Relaxed crystal structures

InAlTe2 (C2/c), relaxed in r2SCAN+rVV10:
{"group": "C2/c", "cell": {"a": 11.633, "b": 11.623, "c": 16.184, "beta": 104.67}, "sites": [["In", "8f", 0.4169, 0.2367, 0.1119], ["In", "8f", 0.2017, 0.0154, 0.6303], ["Al", "8f", 0.4071, 0.1688, 0.8402], ["Al", "8f", 0.1535, 0.0881, 0.3537], ["Te", "4e", 0, 0.9552, 0.25], ["Te", "4e", 0, 0.4748, 0.25], ["Te", "8f", 0.1951, 0.4422, 0.0548], ["Te", "8f", 0.2643, 0.2185, 0.2675], ["Te", "8f", 0.4484, 0.2979, 0.5466]]}

GaAlTe2 (P-1), relaxed in r2SCAN+rVV10:
{"group": "P-1", "cell": {"a": 9.129, "b": 8.183, "c": 10.624, "alpha": 90.02, "beta": 105.55, "gamma": 77.07}, "sites": [["Al", "2i", 0.7324, 0.5662, 0.0807], ["Ga", "2i", 0.7115, 0.0734, 0.082], ["Ga", "2i", 0.5217, 0.6199, 0.191], ["Al", "2i", 0.5118, 0.1219, 0.2038], ["Al", "2i", 0.8631, 0.782, 0.4123], ["Ga", "2i", 0.8811, 0.2829, 0.4194], ["Te", "2i", 0.3182, 0.4229, 0.1766], ["Te", "2i", 0.3191, 0.9176, 0.174], ["Te", "2i", 0.6876, 0.5753, 0.444], ["Te", "2i", 0.6922, 0.0797, 0.4481], ["Te", "2i", 0.9146, 0.268, 0.1736], ["Te", "2i", 0.9145, 0.7749, 0.1757]]}

GaAlTe2 (Cmc21), relaxed in r2SCAN+rVV10:
{"group": "Cmc2_1", "cell": {"a": 4.077, "b": 23.69, "c": 15.472}, "sites": [["Al", "4a", 0, 0.7022, 0.3254], ["Al", "4a", 0, 0.0656, 0.1725], ["Al", "4a", 0, 0.333, 0.2269], ["Ga", "4a", 0, 0.6969, 0.1661], ["Ga", "4a", 0, 0.071, 0.3319], ["Ga", "4a", 0, 0.4331, 0.2722], ["Te", "4a", 0, 0.156, 0.0728], ["Te", "4a", 0, 0.6128, 0.4253], ["Te", "4a", 0, 0.8078, 0.1232], ["Te", "4a", 0, 0.9619, 0.3756], ["Te", "4a", 0, 0.2687, 0.3705], ["Te", "4a", 0, 0.5, 0.1279]]}

GaAlTe2 (Cm), no spin, relaxed in r2SCAN+rVV10:
{"group": "Cm", "cell": {"a": 23.68, "b": 4.076, "c": 9.508, "beta": 124.93}, "sites": [["Al", "2a", 0.4467, 0, 0.657], ["Al", "2a", 0.3758, 0, 0.3323], ["Al", "2a", 0.7746, 0, 0.4741], ["Ga", "2a", 0.0166, 0, 0.3722], ["Ga", "2a", 0.0849, 0, 0.6836], ["Ga", "2a", 0.6914, 0, 0.5522], ["Te", "2a", 0.8799, 0, 0.1576], ["Te", "2a", 0.5828, 0, 0.8622], ["Te", "2a", 0.2491, 0, 0.2636], ["Te", "2a", 0.2114, 0, 0.7599], ["Te", "2a", 0.904, 0, 0.758], ["Te", "2a", 0.5591, 0, 0.2732]]}

GaAlTe2 (Cmc21), no spin, relaxed in r2SCAN+rVV10:
{"group": "Cmc2_1", "cell": {"a": 4.081, "b": 23.676, "c": 15.473}, "sites": [["Al", "4a", 0, 0.7035, 0.3285], ["Al", "4a", 0, 0.7, 0.165], ["Ga", "4a", 0, 0.3365, 0.2351], ["Ga", "4a", 0, 0.0687, 0.1864], ["Ga", "4a", 0, 0.0716, 0.3432], ["Al", "4a", 0, 0.4374, 0.2772], ["Te", "4a", 0, 0.1549, 0.0775], ["Te", "4a", 0, 0.6141, 0.4326], ["Te", "4a", 0, 0.8097, 0.1295], ["Te", "4a", 0, 0.9614, 0.3823], ["Te", "4a", 0, 0.2689, 0.377], ["Te", "4a", 0, 0.5026, 0.1359]]}
